Relaxed structures from a DFT study of Zr(NEtMe)4 adsorbed on amorphous Si3N4 with 4.3 NH2 and 4.3 NH per nm²

They can include metastable forms and reference structures, such as a clean host or a free molecule. Learned potentials proposed many of the starting structures, and made any amorphous part.

A slab (C12H88N96Si62Zr), relaxed in r2SCAN+rVV10 with the first 78 atoms held:
259
Lattice="14.8504 0 0 -0.2059 15.6823 0 0 0 33" pbc="T T F"
H 13.02 4.703 5
H 5.492 12.544 5
H 11.577 2.737 5.169
H 2.224 5.796 5.18
H 4.048 10.578 5.169
H 9.546 13.637 5.18
H 4.895 0.087 5.398
H 6.408 2.757 5.417
H 12.217 7.928 5.398
H 13.73 10.598 5.417
H 0.223 4.558 5.589
H 7.545 12.399 5.589
H 4.157 3.87 5.727
H 11.479 11.711 5.727
H 0.017 7.137 5.786
H 7.34 14.978 5.786
Si 12.192 3.86 5.898
Si 4.664 11.701 5.898
H 9.923 7.277 6.009
H 2.395 15.118 6.009
H 13.265 0.943 6.179
H 5.737 8.784 6.179
N 12.342 7.451 6.282
N 4.814 15.292 6.282
H 1.965 1.413 6.474
N 8.97 2.868 6.483
N 0.587 4.529 6.536
Si 2.178 5.07 6.478
H 9.287 9.254 6.474
N 1.441 10.709 6.483
N 7.909 12.37 6.536
Si 9.501 12.911 6.478
N 3.631 4.099 6.553
H 8.647 6.42 6.608
H 5.314 6.986 6.606
N 10.953 11.94 6.553
H 1.118 14.262 6.608
H 12.636 14.827 6.606
Si 7.124 2.7 6.714
N 10.98 4.927 6.706
Si 14.446 10.541 6.714
N 3.452 12.768 6.706
N 5.484 6.014 6.828
N 12.807 13.855 6.828
Si 10.975 6.671 6.867
Si 13.918 7.426 6.882
Si 3.447 14.512 6.867
Si 6.389 15.267 6.882
N 8.33 5.551 7.019
N 0.802 13.392 7.019
N 13.073 3.293 7.276
N 5.545 11.134 7.276
N 2.119 1.667 7.433
Si 9.514 4.366 7.401
N 9.441 9.508 7.433
Si 1.986 12.207 7.401
N 6.909 1.189 7.522
Si 13.011 1.568 7.501
N 14.232 9.03 7.522
Si 5.483 9.409 7.501
Si 4.238 5.205 7.707
Si 11.56 13.046 7.707
Si 14.318 4.451 7.774
Si 6.811 5.541 7.783
N 2.79 6.118 7.84
Si 6.79 12.292 7.774
Si 14.133 13.382 7.783
N 10.112 13.959 7.84
Si 9.845 1.893 7.914
N 6.641 3.792 7.904
Si 2.317 9.735 7.914
N 13.963 11.633 7.904
N 11.346 1.037 7.985
N 3.818 8.878 7.985
N 14.023 6.166 8.137
N 6.495 14.007 8.137
N 10.729 7.092 8.543
N 3.201 14.934 8.543
Si 3.166 1.045 8.628
N 14.381 1.138 8.563
Si 0.949 2.162 8.611
N 6.869 8.95 8.568
Si 10.461 8.857 8.627
Si 8.271 10.004 8.617
N 9.87 3.399 8.782
Si 2.988 7.555 8.776
N 2.327 11.224 8.777
Si 10.205 15.389 8.833
N 9.014 0.718 8.876
N 4.624 1.761 9.045
N 0.458 3.768 9.012
N 1.546 8.52 8.95
N 11.95 9.512 8.995
Si 12.875 10.92 9.037
N 7.766 11.61 8.987
Si 5.546 3.205 9.121
Si 7.376 1.162 9.241
Si 14.726 8.903 9.202
N 4.514 4.586 9.3
N 12.001 12.355 9.341
N 13.748 14.194 9.319
N 6.429 6.306 9.411
N 2.106 1.791 9.813
N 9.456 9.668 9.813
Si 6.31 14.222 9.821
Si 13.807 6.306 9.852
Si 14.318 15.674 9.901
Si 7.087 7.798 9.952
Si 10.999 6.222 10.126
N 14.15 10.299 10.064
Si 3.521 14.112 10.101
N 6.75 2.571 10.193
N 3.962 7.392 10.212
N 13.713 7.93 10.232
N 6.377 0.147 10.258
N 12.52 5.292 10.286
Si 4.977 5.925 10.294
N 5.026 13.208 10.308
Si 2.694 11.248 10.42
N 10.833 15.185 10.444
Si 10.174 3.371 10.452
Si 13.048 13.174 10.51
H 1.123 6.509 10.552
Si 12.274 8.824 10.597
Si 8.055 12.193 10.59
N 7.767 13.836 10.555
N 0.89 15.068 10.639
Si 4.959 1.054 10.655
Si 0.689 4.256 10.677
N 8.467 7.201 10.748
N 4.242 10.52 10.733
N 2.465 12.915 10.735
N 11.719 2.613 10.8
N 9.973 5.039 10.842
N 0.344 5.892 10.752
N 11.116 7.655 11.135
Si 4.58 8.832 11.152
Si 10.043 10.489 11.241
N 9.658 12.157 11.202
N 3.551 15.518 11.151
N 13.675 0.68 11.263
Si 11.924 0.91 11.254
Si 2.619 2.459 11.308
N 6.292 8.636 11.276
N 9.114 2.443 11.399
Si 12.708 3.927 11.4
N 2.23 4.106 11.443
Si 5.248 11.809 11.361
N 14.485 12.53 11.376
Si 1 13.536 11.411
H 7.941 14.316 11.435
N 11.707 10.178 11.549
N 1.606 10.503 11.515
Si -0.059 10.852 11.525
Si 10.44 13.746 11.523
N 14.369 3.388 11.603
N 6.908 11.346 11.579
N 4.265 2.233 11.729
Si 7.53 3.011 11.704
Si 8.568 5.692 11.7
Si 9.531 7.935 11.893
N 12.09 13.492 11.897
Si 1.933 15.667 11.876
H 4.8 3.05 11.984
N 4.744 5.469 11.967
H 9.561 1.901 12.13
N 7.37 4.624 12.073
H 1.972 9.803 12.145
Si 14.644 1.79 12.236
N 1.554 1.529 12.345
H 5.661 5.109 12.34
N 9.018 9.548 12.337
Si 7.266 9.767 12.265
Si 3.165 5.1 12.5
H 12.099 10.34 12.471
H 1.247 6.458 12.595
N 3.878 8.735 12.743
H 12.41 12.995 12.715
H 2.606 7.4 12.77
N 9.454 14.285 12.818
N 11.337 0.872 12.894
H 7.012 1.046 12.941
N 1.498 14.335 12.894
N 6.89 2.049 12.998
N 12.266 4.487 12.967
N 2.192 6.474 12.979
N 9.184 6.695 13.013
N 14.133 10.205 12.998
N 4.681 12.078 12.991
H 3.723 12.411 13.035
H 11.34 4.879 13.071
H 14.272 9.21 13.142
H 3.897 9.642 13.202
H 9.543 15.214 13.202
H 11.641 0.049 13.402
H 11.697 1.673 13.402
H 4.387 8.101 13.351
H 9.024 13.608 13.427
H 5.257 12.717 13.527
H 2.106 13.926 13.588
H 12.503 3.887 13.745
N 13.999 1.746 13.847
H 9.72 6.393 13.81
H 14.458 10.683 13.83
H 7.141 2.37 13.922
H 14.441 5.989 13.86
N 6.728 9.714 13.898
H 1.098 4.269 14.027
H 4.121 1.707 14.125
H 1.892 2.71 14.089
H 5.264 3.941 14.137
H 5.979 10.358 14.119
H 13.865 0.805 14.199
N 3.212 4.397 14.172
H 13.655 7.474 14.365
H 14.557 2.249 14.526
C 1.928 3.722 14.492
H 7.482 9.812 14.563
C 14.194 6.59 14.735
C 4.409 3.748 14.79
H 5.149 6.35 14.873
H 5.745 7.988 15.003
C 4.289 2.257 15.051
H 13.467 6.009 15.323
Zr 2.443 6.261 15.401
H 5.23 1.909 15.479
N 0.51 6.925 15.524
C 5.182 7.22 15.546
H 3.808 10.372 15.505
H 1.78 3.69 15.573
H 4.616 4.25 15.743
H 3.499 2.034 15.769
H 13.843 9.257 15.802
N 3.834 7.643 15.907
H 0.714 9.638 15.973
H 5.388 9.991 16.2
H 5.77 6.925 16.43
C 4.321 10.048 16.414
C 14.712 9.152 16.455
C 0.178 7.683 16.722
C 3.784 8.704 16.892
H 0.429 4.751 17.154
H 14.174 7.21 17.234
H 2.743 8.83 17.204
H 4.172 10.809 17.183
N 2.437 5.282 17.265
H 1.732 2.569 17.383
H 1.019 7.615 17.424
H 14.493 9.679 17.386
H 4.379 5.879 17.787
H 4.344 8.396 17.791
C 1.266 4.651 17.854
C 1.428 3.179 18.237
C 3.57 5.254 18.167
H 3.983 4.244 18.313
H 0.483 2.782 18.616
H 0.97 5.204 18.763
H 2.177 3.046 19.019
H 3.299 5.634 19.166

A slab (C12H88N96Si62Zr), relaxed in r2SCAN+rVV10 with the first 78 atoms held:
259
Lattice="14.8504 0 0 -0.2059 15.6823 0 0 0 33" pbc="T T F"
H 13.02 4.703 5
H 5.492 12.544 5
H 11.577 2.737 5.169
H 2.224 5.796 5.18
H 4.048 10.578 5.169
H 9.546 13.637 5.18
H 4.895 0.087 5.398
H 6.408 2.757 5.417
H 12.217 7.928 5.398
H 13.73 10.598 5.417
H 0.223 4.558 5.589
H 7.545 12.399 5.589
H 4.157 3.87 5.727
H 11.479 11.711 5.727
H 0.017 7.137 5.786
H 7.34 14.978 5.786
Si 12.192 3.86 5.898
Si 4.664 11.701 5.898
H 9.923 7.277 6.009
H 2.395 15.118 6.009
H 13.265 0.943 6.179
H 5.737 8.784 6.179
N 12.342 7.451 6.282
N 4.814 15.292 6.282
H 1.965 1.413 6.474
N 8.97 2.868 6.483
N 0.587 4.529 6.536
Si 2.178 5.07 6.478
H 9.287 9.254 6.474
N 1.441 10.709 6.483
N 7.909 12.37 6.536
Si 9.501 12.911 6.478
N 3.631 4.099 6.553
H 8.647 6.42 6.608
H 5.314 6.986 6.606
N 10.953 11.94 6.553
H 1.118 14.262 6.608
H 12.636 14.827 6.606
Si 7.124 2.7 6.714
N 10.98 4.927 6.706
Si 14.446 10.541 6.714
N 3.452 12.768 6.706
N 5.484 6.014 6.828
N 12.807 13.855 6.828
Si 10.975 6.671 6.867
Si 13.918 7.426 6.882
Si 3.447 14.512 6.867
Si 6.389 15.267 6.882
N 8.33 5.551 7.019
N 0.802 13.392 7.019
N 13.073 3.293 7.276
N 5.545 11.134 7.276
N 2.119 1.667 7.433
Si 9.514 4.366 7.401
N 9.441 9.508 7.433
Si 1.986 12.207 7.401
N 6.909 1.189 7.522
Si 13.011 1.568 7.501
N 14.232 9.03 7.522
Si 5.483 9.409 7.501
Si 4.238 5.205 7.707
Si 11.56 13.046 7.707
Si 14.318 4.451 7.774
Si 6.811 5.541 7.783
N 2.79 6.118 7.84
Si 6.79 12.292 7.774
Si 14.133 13.382 7.783
N 10.112 13.959 7.84
Si 9.845 1.893 7.914
N 6.641 3.792 7.904
Si 2.317 9.735 7.914
N 13.963 11.633 7.904
N 11.346 1.037 7.985
N 3.818 8.878 7.985
N 14.023 6.166 8.137
N 6.495 14.007 8.137
N 10.729 7.092 8.543
N 3.201 14.934 8.543
Si 3.139 1.026 8.628
N 14.388 1.165 8.56
Si 0.961 2.192 8.616
Si 10.461 8.868 8.629
N 6.86 9.008 8.56
Si 8.284 10.034 8.616
N 9.859 3.392 8.787
Si 2.902 7.546 8.837
N 2.337 11.233 8.786
Si 10.225 15.387 8.836
N 9.028 0.709 8.892
N 1.5 8.549 8.888
N 4.622 1.685 9
Si 5.544 3.095 9.041
N 0.446 3.789 8.998
N 11.944 9.526 9.005
Si 12.867 10.936 9.038
N 7.768 11.63 8.998
Si 7.381 1.084 9.216
Si 14.706 8.926 9.214
N 4.679 4.535 9.344
N 6.422 6.385 9.317
N 11.999 12.373 9.344
N 13.742 14.223 9.32
N 2.147 1.865 9.808
Si 13.8 6.346 9.824
N 9.47 9.707 9.808
Si 6.266 14.185 9.823
Si 14.515 0.029 9.898
Si 6.986 7.873 9.898
N 6.794 2.485 10.094
Si 11.025 6.26 10.104
N 14.12 10.328 10.08
Si 3.489 14.1 10.103
N 6.355 0.113 10.253
N 12.511 5.326 10.277
N 13.682 7.955 10.255
N 4.976 13.167 10.272
Si 10.184 3.415 10.448
Si 2.659 11.257 10.448
Si 5.723 5.368 10.512
N 3.519 7.369 10.457
Si 13.039 13.207 10.515
N 10.844 15.212 10.454
Si 4.924 1.012 10.616
Si 0.705 4.341 10.62
N 0.396 5.976 10.591
N 8.428 7.309 10.618
Si 12.253 8.858 10.62
Si 8.023 12.184 10.62
N 7.711 13.817 10.59
N 0.897 15.145 10.62
N 11.711 2.657 10.818
N 9.957 5.094 10.764
N 4.185 10.504 10.831
N 2.421 12.934 10.763
N 11.079 7.673 11.146
N 3.544 15.513 11.143
N 2.309 4.33 11.239
N 9.628 12.175 11.24
N 13.693 0.748 11.265
Si 11.942 0.947 11.268
Si 2.692 2.663 11.261
N 6.163 8.588 11.267
Si 4.411 8.789 11.274
Si 10.014 10.51 11.258
Si 12.736 3.974 11.393
N 7.166 4.753 11.38
Si 8.521 5.784 11.429
Si 5.207 11.826 11.402
N 14.478 12.587 11.388
Si 0.985 13.619 11.433
N 9.088 2.655 11.52
Si 7.448 3.068 11.542
Si 3.105 5.923 11.539
H 0.539 6.464 11.469
N 1.56 10.485 11.503
Si -0.08 10.9 11.534
Si 10.421 13.77 11.536
H 7.858 14.303 11.469
N 4.341 2.338 11.583
N 14.4 3.467 11.585
N 11.663 10.185 11.586
N 6.87 11.309 11.586
Si 2.141 0.116 11.843
Si 9.467 7.961 11.837
N 4.756 5.662 11.899
N 12.071 13.507 11.903
Si 14.697 1.882 12.226
H 9.497 2.054 12.226
Si 7.165 9.725 12.224
H 1.972 9.913 12.232
N 1.621 1.703 12.316
N 8.941 9.547 12.313
H 4.795 2.591 12.454
H 12.093 10.38 12.485
H 5.084 5.174 12.72
H 12.393 12.997 12.715
N 2.135 6.477 12.834
N 9.433 14.346 12.808
N 11.343 0.923 12.905
N 9 6.645 12.882
N 3.805 8.764 12.907
N 1.462 14.483 12.884
N 6.748 2.495 13.029
N 12.286 4.521 12.966
N 14.097 10.253 12.988
N 4.774 12.409 12.964
H 11.338 4.853 13.085
H 14.364 9.287 13.148
H 3.852 12.803 13.083
H 6.841 1.504 13.221
H 2.186 7.417 13.195
H 9.519 15.284 13.169
H 11.611 0.086 13.412
H 11.745 1.706 13.413
H 1.636 5.822 13.414
H 4.067 7.931 13.423
H 4.194 9.552 13.417
H 8.973 13.694 13.421
H 9.575 6.272 13.623
H 2.011 14.111 13.645
H 12.562 3.921 13.733
H 14.256 7.137 13.678
N 14.057 1.813 13.837
H 7.054 3.007 13.846
N 6.523 9.656 13.834
H 14.323 10.775 13.838
H 5.039 11.836 13.754
H 12.789 8.078 13.976
H 13.916 0.865 14.165
H 6.399 8.709 14.174
C 13.498 7.384 14.442
H 14.063 13.102 14.423
H 14.666 2.275 14.503
H 7.102 10.148 14.505
H 1.323 11.941 14.508
H 10.733 12.205 14.524
H 12.946 6.458 14.631
H 9.303 11.192 14.632
H 9.873 9.002 14.678
H 1.548 9.528 15.109
C 9.968 11.835 15.212
H 11.028 7.882 15.406
C 13.851 12.738 15.443
H 1.092 6.973 15.549
C 1.095 11.603 15.536
H 12.766 12.648 15.543
N 14.09 7.963 15.637
C 10.453 8.793 15.587
H 9.396 12.691 15.58
H 2.923 10.466 15.702
N 14.509 11.469 15.709
H 14.26 5.144 15.849
C 1.847 10.313 15.808
N 11.334 9.884 15.958
H 14.186 13.524 16.136
C 0.248 7.119 16.247
H 1.472 12.4 16.2
Zr 13.375 9.791 16.262
H 9.736 8.573 16.395
C 10.609 11.071 16.369
C 14.59 5.75 16.695
H 1.655 9.955 16.824
H 11.295 11.743 16.906
H 0.653 7.649 17.115
H 9.831 10.799 17.101
H 0.531 5.201 17.209
H 13.747 5.864 17.381
N 13.676 9.743 18.295
H 12.135 8.318 18.376
H 0.142 11.326 18.502
C 12.838 8.826 19.045
H 1.41 9.251 19.147
C 14.532 10.56 19.133
H 13.414 8.043 19.556
H 12.241 9.351 19.807
C 0.777 9.783 19.861
H 13.921 11.094 19.882
H 1.408 10.461 20.439
H 0.36 9.05 20.552

A slab (H56N92Si62), relaxed in r2SCAN+rVV10 with the first 78 atoms held:
210
Lattice="14.8504 0 0 -0.2059 15.6823 0 0 0 26" pbc="T T F"
H 13.02 4.703 5
H 5.492 12.544 5
H 11.577 2.737 5.169
H 2.224 5.796 5.18
H 4.048 10.578 5.169
H 9.546 13.637 5.18
H 4.895 0.087 5.398
H 6.408 2.757 5.417
H 12.217 7.928 5.398
H 13.73 10.598 5.417
H 0.223 4.558 5.589
H 7.545 12.399 5.589
H 4.157 3.87 5.727
H 11.479 11.711 5.727
H 0.017 7.137 5.786
H 7.34 14.978 5.786
Si 12.192 3.86 5.898
Si 4.664 11.701 5.898
H 9.923 7.277 6.009
H 2.395 15.118 6.009
H 13.265 0.943 6.179
H 5.737 8.784 6.179
N 12.342 7.451 6.282
N 4.814 15.292 6.282
H 1.965 1.413 6.474
N 8.97 2.868 6.483
N 0.587 4.529 6.536
Si 2.178 5.07 6.478
H 9.287 9.254 6.474
N 1.441 10.709 6.483
N 7.909 12.37 6.536
Si 9.501 12.911 6.478
N 3.631 4.099 6.553
H 8.647 6.42 6.608
H 5.314 6.986 6.606
N 10.953 11.94 6.553
H 1.118 14.262 6.608
H 12.636 14.827 6.606
Si 7.124 2.7 6.714
N 10.98 4.927 6.706
Si 14.446 10.541 6.714
N 3.452 12.768 6.706
N 5.484 6.014 6.828
N 12.807 13.855 6.828
Si 10.975 6.671 6.867
Si 13.918 7.426 6.882
Si 3.447 14.512 6.867
Si 6.389 15.267 6.882
N 8.33 5.551 7.019
N 0.802 13.392 7.019
N 13.073 3.293 7.276
N 5.545 11.134 7.276
N 2.119 1.667 7.433
Si 9.514 4.366 7.401
N 9.441 9.508 7.433
Si 1.986 12.207 7.401
N 6.909 1.189 7.522
Si 13.011 1.568 7.501
N 14.232 9.03 7.522
Si 5.483 9.409 7.501
Si 4.238 5.205 7.707
Si 11.56 13.046 7.707
Si 14.318 4.451 7.774
Si 6.811 5.541 7.783
N 2.79 6.118 7.84
Si 6.79 12.292 7.774
Si 14.133 13.382 7.783
N 10.112 13.959 7.84
Si 9.845 1.893 7.914
N 6.641 3.792 7.904
Si 2.317 9.735 7.914
N 13.963 11.633 7.904
N 11.346 1.037 7.985
N 3.818 8.878 7.985
N 14.023 6.166 8.137
N 6.495 14.007 8.137
N 10.729 7.092 8.543
N 3.201 14.934 8.543
Si 3.163 1.046 8.632
N 14.38 1.139 8.568
Si 0.949 2.161 8.617
N 6.871 8.948 8.565
Si 10.462 8.86 8.627
Si 8.271 10.005 8.619
N 9.87 3.397 8.787
Si 2.973 7.55 8.788
N 2.335 11.226 8.78
Si 10.208 15.389 8.837
N 9.015 0.72 8.881
N 1.547 8.533 8.947
N 0.449 3.769 9.011
N 11.955 9.506 8.989
Si 12.873 10.919 9.033
N 7.759 11.609 8.995
N 4.624 1.762 9.061
Si 5.553 3.204 9.116
Si 7.375 1.16 9.234
Si 14.732 8.894 9.21
N 4.526 4.581 9.287
N 12 12.354 9.338
N 13.748 14.196 9.321
N 6.456 6.292 9.415
N 2.104 1.786 9.822
Si 13.829 6.306 9.838
N 9.46 9.671 9.814
Si 6.298 14.225 9.824
Si 14.317 15.675 9.91
Si 7.077 7.804 9.95
Si 11.021 6.23 10.114
N 14.129 10.287 10.075
Si 3.509 14.107 10.106
N 6.799 2.598 10.169
N 3.976 7.392 10.198
N 6.369 0.158 10.262
N 12.525 5.295 10.271
Si 4.998 5.91 10.298
N 13.723 7.921 10.258
N 5.016 13.207 10.312
Si 2.687 11.241 10.43
N 10.833 15.192 10.449
Si 10.186 3.362 10.451
Si 13.046 13.173 10.509
N 0.424 5.902 10.634
Si 12.285 8.835 10.596
Si 8.041 12.195 10.601
N 7.753 13.839 10.561
Si 4.932 1.039 10.666
Si 0.678 4.253 10.664
N 8.474 7.216 10.747
N 2.455 12.912 10.738
N 0.887 15.07 10.656
N 11.724 2.622 10.816
N 9.986 5.036 10.833
N 4.228 10.51 10.783
N 11.121 7.661 11.13
Si 4.565 8.807 11.183
Si 10.037 10.502 11.243
N 9.649 12.166 11.203
N 3.538 15.514 11.166
N 13.678 0.684 11.273
Si 11.931 0.911 11.268
Si 2.621 2.434 11.335
N 6.292 8.636 11.276
N 9.133 2.447 11.433
Si 12.725 3.939 11.401
N 2.216 4.078 11.427
Si 5.233 11.811 11.386
N 14.481 12.526 11.371
Si 0.995 13.532 11.417
H 7.93 14.319 11.44
H 0.573 6.445 11.472
N 11.695 10.178 11.55
N 1.595 10.501 11.525
Si -0.068 10.849 11.53
Si 10.436 13.752 11.529
N 14.376 3.381 11.601
N 6.896 11.351 11.6
Si 7.539 2.933 11.704
Si 8.646 5.738 11.675
N 4.285 2.24 11.752
H 4.743 3.144 11.846
N 4.758 5.443 11.919
Si 9.542 7.97 11.884
N 12.086 13.489 11.894
Si 1.918 15.662 11.906
N 7.467 4.602 12.076
Si 3.158 5.28 12.137
H 1.964 9.775 12.127
H 9.6 1.971 12.201
Si 14.65 1.793 12.257
N 9.007 9.561 12.337
Si 7.246 9.774 12.288
N 1.561 1.533 12.381
H 6.572 4.98 12.398
H 12.108 10.386 12.453
H 12.411 13.009 12.721
N 3.857 8.622 12.768
N 9.454 14.294 12.822
N 11.341 0.887 12.903
N 1.486 14.322 12.906
H 6.806 1.065 12.951
N 12.32 4.535 12.964
N 9.203 6.715 13.007
N 14.103 10.219 13.001
N 4.687 12.111 13.012
N 6.974 2.054 13.066
H 11.412 4.96 13.087
H 14.136 9.213 13.124
H 3.71 12.37 13.079
H 9.502 15.231 13.191
N 2.263 6.125 13.264
H 4.369 7.889 13.258
H 4.025 9.47 13.305
H 11.595 0.051 13.417
H 11.724 1.673 13.42
H 9.008 13.622 13.425
H 2.505 7.079 13.504
H 5.231 12.803 13.514
H 6.243 2.449 13.637
H 1.346 5.824 13.555
H 2.08 13.914 13.612
H 12.561 3.945 13.749
H 9.747 6.416 13.8
H 14.467 10.651 13.84
N 14.007 1.766 13.865
N 6.667 9.711 13.894
H 13.85 0.831 14.222
H 6.066 10.453 14.218
H 14.615 2.241 14.522
H 7.285 9.368 14.611

The free adsorbate (C12H32N4Zr), relaxed in r2SCAN+rVV10:
49
C12H32N4Zr
Zr 0.123 0.01 -0.172
C -2.946 2.473 0.958
C -2.815 1.114 0.272
N -1.648 0.991 -0.58
C -1.76 1.722 -1.826
H -2.073 2.662 1.587
H -3.024 3.284 0.233
H -3.837 2.505 1.589
H -3.727 0.913 -0.313
H -2.767 0.338 1.044
H -0.848 1.603 -2.422
H -2.601 1.356 -2.436
H -1.903 2.802 -1.685
C 1.361 3.777 -0.554
C 1.583 2.509 0.266
N 1.695 1.287 -0.512
C 2.861 1.227 -1.362
H 0.467 3.676 -1.173
H 2.209 3.981 -1.208
H 1.231 4.642 0.1
H 2.477 2.636 0.9
H 0.738 2.401 0.966
H 2.839 1.966 -2.175
H 2.933 0.24 -1.822
H 3.784 1.402 -0.79
C -0.225 -2.912 2.635
C -0.829 -1.617 2.097
N 0.135 -0.569 1.805
C 0.881 -0.115 2.955
H 0.212 -2.765 3.623
H 0.558 -3.277 1.967
H -0.991 -3.685 2.724
H -1.38 -1.847 1.169
H -1.587 -1.251 2.81
H 1.496 0.745 2.686
H 1.556 -0.881 3.359
H 0.212 0.193 3.774
C 0.628 -4.009 -0.96
C 1.267 -2.632 -1.134
N 0.338 -1.57 -1.479
C -0.324 -1.764 -2.751
H 1.363 -4.732 -0.601
H 0.229 -4.385 -1.903
H -0.192 -3.963 -0.24
H 2.059 -2.702 -1.899
H 1.773 -2.356 -0.198
H 0.403 -1.928 -3.561
H -0.914 -0.88 -3.007
H -1.013 -2.619 -2.752
